Relaxed structures: Pmmn Ag3Sn(001) on Pbcn W2C(101)

3 cells of Ag3Sn(001) on 2 of W2C(101), with [010] along [010]; the film is strained by +0.7% and −1.9% in the plane and +0.9% along its normal. The learned potential PET-MAD placed the film on the substrate, for up to three pairs of terminations. DFT then relaxed up to 6 Å on each side of the interface, with the rest of the substrate held and the rest of the film rigid, and the same atoms of each slab alone.

The strained slab of Pmmn Ag3Sn(001) alone (54 Ag and 18 Sn atoms), relaxed in r2SCAN+rVV10:
72
Lattice="6.063 0 0 0 14.0163 0 0 0 28" pbc="T T F"
Sn 5.108 4.27 7.026
Sn 5.108 8.942 7.026
Sn 5.108 13.614 7.026
Ag 2.076 4.269 7.279
Ag 2.076 8.941 7.279
Ag 2.076 13.614 7.279
Ag 0.517 1.933 7.921
Ag 3.636 1.933 7.922
Ag 0.517 6.605 7.921
Ag 3.636 6.605 7.922
Ag 0.517 11.277 7.921
Ag 3.636 11.277 7.922
Ag 0.527 4.268 9.662
Ag 3.626 4.268 9.663
Ag 0.527 8.94 9.662
Ag 3.626 8.94 9.663
Ag 0.527 13.612 9.662
Ag 3.626 13.612 9.663
Sn 2.076 1.931 10.476
Ag 5.108 1.931 10.492
Sn 2.076 6.603 10.476
Ag 5.108 6.603 10.492
Sn 2.076 11.275 10.476
Ag 5.108 11.275 10.492
Ag 2.077 4.266 12.297
Sn 5.109 4.266 12.271
Ag 2.077 8.938 12.297
Sn 5.109 8.938 12.271
Ag 2.077 13.61 12.297
Sn 5.109 13.61 12.271
Ag 0.561 1.93 13.151
Ag 3.593 1.93 13.151
Ag 0.561 6.602 13.151
Ag 3.593 6.602 13.151
Ag 0.561 11.274 13.151
Ag 3.593 11.274 13.151
Ag 0.562 4.266 14.85
Ag 3.592 4.266 14.85
Ag 0.562 8.938 14.85
Ag 3.592 8.938 14.85
Ag 0.562 13.61 14.85
Ag 3.592 13.61 14.85
Sn 2.077 1.93 15.729
Ag 5.109 1.93 15.704
Sn 2.077 6.602 15.729
Ag 5.109 6.602 15.704
Sn 2.077 11.274 15.729
Ag 5.109 11.274 15.704
Ag 2.077 4.267 17.52
Sn 5.106 4.267 17.461
Ag 2.077 8.939 17.52
Sn 5.106 8.939 17.461
Ag 2.077 13.611 17.52
Sn 5.106 13.611 17.461
Ag 0.587 1.931 18.326
Ag 3.56 1.932 18.329
Ag 0.587 6.603 18.326
Ag 3.56 6.604 18.329
Ag 0.587 11.275 18.326
Ag 3.56 11.276 18.329
Ag 0.595 4.271 20.079
Ag 3.559 4.27 20.084
Ag 0.595 8.943 20.079
Ag 3.559 8.942 20.084
Ag 0.595 13.615 20.079
Ag 3.559 13.614 20.084
Ag 5.11 1.933 20.733
Ag 5.11 6.605 20.733
Ag 5.11 11.277 20.733
Sn 2.073 1.938 20.964
Sn 2.073 6.61 20.964
Sn 2.073 11.282 20.964

The interface (54 Ag, 28 C, 18 Sn and 56 W atoms), relaxed in r2SCAN+rVV10:
156
Lattice="6.063 0 0 0 14.0163 0 0 0 40.32" pbc="T T F"
C 2.153 1.504 6.833
C 2.153 8.512 6.833
W 3.8 2.775 6.981
W 3.8 9.783 6.981
W 0.66 2.984 7.061
C 0.709 5.002 7.055
W 0.66 9.992 7.061
C 0.709 12.01 7.055
W 0.856 6.998 7.492
W 0.856 14.007 7.492
W 3.634 0.186 7.608
W 3.634 7.194 7.608
W 2.312 4.924 8.478
W 2.312 11.932 8.478
W 5.313 4.869 8.618
W 5.313 11.877 8.618
C 3.771 3.426 8.873
C 5.327 6.933 8.853
C 3.771 10.434 8.873
C 5.327 13.941 8.853
W 5.353 2.012 9.107
W 5.353 9.02 9.107
W 2.248 1.967 9.153
W 2.248 8.975 9.153
W 0.76 6.766 10.347
W 3.778 6.793 10.308
W 0.76 13.774 10.347
W 3.778 13.801 10.308
C 0.743 1.848 10.638
C 2.295 5.332 10.574
C 0.743 8.856 10.638
C 2.295 12.34 10.574
W 0.746 3.945 10.863
W 3.785 3.887 10.911
W 3.785 10.895 10.911
W 0.746 10.954 10.863
W 2.287 1.732 12.05
W 5.318 1.69 12.098
W 2.287 8.741 12.05
W 5.318 8.698 12.098
C 3.766 0.271 12.357
C 5.329 3.775 12.357
C 3.766 7.279 12.357
C 5.329 10.784 12.357
W 5.318 5.861 12.616
W 5.318 12.869 12.616
W 2.287 5.818 12.663
W 2.287 12.826 12.663
W 0.74 3.594 13.831
W 3.763 3.655 13.779
W 3.767 10.671 13.793
W 0.74 10.604 13.85
C 2.298 2.185 14.132
C 0.741 5.69 14.083
C 0.736 12.695 14.099
C 2.295 9.209 14.163
W 0.742 0.768 14.341
W 0.75 7.781 14.338
W 3.782 0.711 14.422
W 3.795 7.752 14.414
W 2.287 5.558 15.515
W 2.297 12.613 15.524
W 5.351 5.543 15.585
W 5.347 12.561 15.621
C 3.8 4.132 15.818
C 3.806 11.146 15.83
C 5.329 0.618 15.87
C 5.353 7.625 15.859
W 5.35 2.713 16.049
W 5.365 9.717 16.073
W 2.359 2.632 16.188
W 2.369 9.653 16.24
W 3.703 7.399 17.135
W 0.834 0.536 17.243
W 0.849 7.543 17.249
W 3.728 0.464 17.257
C 0.78 2.564 17.541
C 0.715 9.532 17.629
W 0.697 4.569 17.689
C 2.241 5.975 17.664
W 0.76 11.565 17.675
C 2.21 13.085 17.711
W 3.803 4.631 17.799
W 3.72 11.729 17.802
Sn 5.157 2.188 19.23
Ag 3.588 9.184 19.238
Ag 2.314 2.207 19.366
Sn 5.263 6.582 19.444
Ag 2.302 6.721 19.851
Sn 5.249 11.377 20.048
Ag 0.66 8.95 20.137
Ag 2.15 11.37 20.156
Ag 0.682 13.905 20.209
Ag 3.684 13.809 20.273
Ag 0.741 4.382 20.548
Ag 3.701 4.393 20.643
Ag 0.614 2.067 22.046
Ag 3.669 2.052 22.141
Ag 0.644 6.775 22.152
Ag 3.796 6.783 22.207
Ag 0.643 11.446 22.416
Ag 3.715 11.466 22.402
Sn 2.235 9.057 22.937
Ag 5.252 9.078 23.002
Sn 2.156 13.83 22.977
Ag 5.212 13.836 22.969
Sn 2.177 4.407 23.091
Ag 5.239 4.385 23.092
Sn 5.21 2.087 24.838
Sn 5.21 6.759 24.838
Sn 5.21 11.431 24.838
Ag 2.179 2.087 24.864
Ag 2.179 6.759 24.864
Ag 2.179 11.431 24.864
Ag 0.662 4.423 25.717
Ag 3.695 4.423 25.717
Ag 0.662 9.095 25.717
Ag 3.695 9.095 25.717
Ag 0.662 13.767 25.717
Ag 3.695 13.767 25.717
Ag 0.663 2.087 27.417
Ag 3.694 2.087 27.417
Ag 0.663 6.759 27.417
Ag 3.694 6.759 27.417
Ag 0.663 11.431 27.417
Ag 3.694 11.431 27.417
Sn 2.179 4.423 28.296
Ag 5.21 4.423 28.271
Sn 2.179 9.095 28.296
Ag 5.21 9.095 28.271
Sn 2.179 13.767 28.296
Ag 5.21 13.767 28.271
Sn 5.208 2.088 30.028
Sn 5.208 6.76 30.028
Sn 5.208 11.432 30.028
Ag 2.178 2.087 30.087
Ag 2.178 6.759 30.087
Ag 2.178 11.431 30.087
Ag 0.689 4.424 30.893
Ag 3.662 4.425 30.896
Ag 0.689 9.096 30.893
Ag 3.662 9.097 30.896
Ag 0.689 13.768 30.893
Ag 3.662 13.769 30.896
Ag 0.697 2.091 32.646
Ag 0.697 6.763 32.646
Ag 0.697 11.436 32.646
Ag 3.661 2.091 32.651
Ag 3.661 6.763 32.651
Ag 3.661 11.435 32.651
Ag 5.212 4.425 33.3
Ag 5.212 9.097 33.3
Ag 5.212 13.77 33.3
Sn 2.175 4.431 33.531
Sn 2.175 9.103 33.531
Sn 2.175 13.775 33.531

The interface (54 Ag, 28 C, 18 Sn and 56 W atoms), relaxed in r2SCAN+rVV10:
156
Lattice="6.063 0 0 0 14.0163 0 0 0 40.32" pbc="T T F"
W 2.565 5.11 6.59
W 2.565 12.118 6.59
C 2.232 1.536 7.382
W 3.74 2.931 7.394
C 0.724 5.04 7.428
C 2.232 8.544 7.382
W 3.74 9.939 7.394
C 0.724 12.048 7.428
W 0.682 2.938 7.493
W 0.682 9.946 7.493
W 0.874 0.052 7.988
W 3.622 0.082 7.972
W 0.874 7.06 7.988
W 3.622 7.09 7.972
W 5.388 4.824 9.017
W 5.388 11.832 9.017
W 2.29 4.843 9.081
W 2.29 11.851 9.081
C 5.292 6.902 9.292
C 5.292 13.91 9.292
C 3.818 3.395 9.36
C 3.818 10.403 9.36
W 5.374 1.988 9.572
W 5.374 8.996 9.572
W 2.283 1.952 9.662
W 2.283 8.96 9.662
W 0.74 6.759 10.809
W 3.779 6.801 10.775
W 0.74 13.767 10.809
W 3.779 13.809 10.775
C 0.743 1.841 11.11
C 2.298 5.354 11.127
C 0.743 8.849 11.11
C 2.298 12.362 11.127
W 0.746 3.939 11.356
W 3.793 3.882 11.4
W 0.746 10.947 11.356
W 3.793 10.89 11.4
W 2.287 1.732 12.538
W 2.287 8.741 12.538
W 5.318 1.69 12.585
W 5.318 8.698 12.585
C 3.766 0.271 12.844
C 5.329 3.775 12.844
C 3.766 7.279 12.844
C 5.329 10.784 12.844
W 5.334 5.863 13.105
W 5.329 12.869 13.082
W 2.281 5.832 13.157
W 2.28 12.837 13.152
W 3.751 3.638 14.273
W 0.716 10.611 14.339
W 3.742 10.654 14.252
W 0.713 3.609 14.354
C 2.276 2.194 14.608
C 0.73 5.696 14.624
C 2.283 9.195 14.627
C 0.729 12.695 14.595
W 0.747 0.771 14.845
W 3.797 0.742 14.88
W 3.809 7.749 14.903
W 0.748 7.786 14.882
W 2.358 5.558 16.049
W 2.322 12.564 16.035
W 5.301 5.514 16.112
W 5.292 12.519 16.054
C 5.282 0.594 16.344
C 3.783 11.134 16.325
C 3.795 4.095 16.383
C 5.299 7.609 16.387
W 5.335 2.708 16.512
W 5.314 9.732 16.571
W 2.352 2.604 16.661
W 2.352 9.666 16.67
W 3.605 0.442 17.672
W 0.705 0.509 17.736
W 3.64 7.527 17.709
W 0.745 7.575 17.785
W 0.831 4.605 18.037
C 0.716 2.584 18.056
C 2.273 6.093 18.098
C 0.77 9.583 18.127
W 0.748 11.637 18.054
C 2.237 13.063 18.144
Sn 4.504 10.492 19.345
Sn 5.054 6.018 19.67
Sn 5.029 1.363 19.907
Ag 2.129 1.743 19.867
Ag 2.043 6.043 20.28
Ag 1.885 10.504 20.257
Ag 3.156 13.038 20.377
Ag 0.145 12.867 20.59
Ag 0.464 3.77 20.841
Ag 3.67 3.797 20.82
Ag 0.367 8.292 20.751
Ag 3.572 8.3 20.766
Ag 0.486 1.308 22.327
Ag 3.466 1.322 22.401
Ag 3.574 10.769 22.415
Ag 0.377 10.707 22.518
Ag 0.448 6.045 22.578
Ag 3.596 6.029 22.574
Sn 2.01 8.41 23.249
Sn 1.95 13.026 23.244
Ag 4.984 13.087 23.238
Sn 2.012 3.666 23.301
Ag 5.018 8.395 23.344
Ag 5.057 3.639 23.385
Ag 1.99 1.365 25.118
Sn 5.021 1.365 25.092
Ag 1.99 6.037 25.118
Sn 5.021 6.037 25.092
Ag 1.99 10.71 25.118
Sn 5.021 10.71 25.092
Ag 0.473 3.701 25.972
Ag 3.506 3.701 25.972
Ag 0.473 8.373 25.972
Ag 3.506 8.373 25.972
Ag 0.473 13.046 25.972
Ag 3.506 13.046 25.972
Ag 0.474 1.365 27.671
Ag 3.505 1.365 27.671
Ag 0.474 6.037 27.671
Ag 3.505 6.037 27.671
Ag 0.474 10.71 27.671
Ag 3.505 10.71 27.671
Ag 5.021 3.701 28.525
Ag 5.021 8.373 28.525
Ag 5.021 13.046 28.525
Sn 1.99 3.701 28.55
Sn 1.99 8.373 28.55
Sn 1.99 13.046 28.55
Ag 1.989 1.366 30.341
Sn 5.019 1.366 30.282
Ag 1.989 6.038 30.341
Sn 5.019 6.038 30.282
Ag 1.989 10.71 30.341
Sn 5.019 10.71 30.282
Ag 0.5 3.702 31.147
Ag 0.5 8.374 31.147
Ag 0.5 13.047 31.147
Ag 3.473 3.703 31.15
Ag 3.473 8.376 31.15
Ag 3.473 13.048 31.15
Ag 0.508 1.37 32.9
Ag 3.472 1.369 32.905
Ag 0.508 6.042 32.9
Ag 3.472 6.042 32.905
Ag 0.508 10.714 32.9
Ag 3.472 10.714 32.905
Ag 5.022 3.704 33.554
Ag 5.022 8.376 33.554
Ag 5.022 13.048 33.554
Sn 1.986 3.709 33.785
Sn 1.986 8.381 33.785
Sn 1.986 13.053 33.785
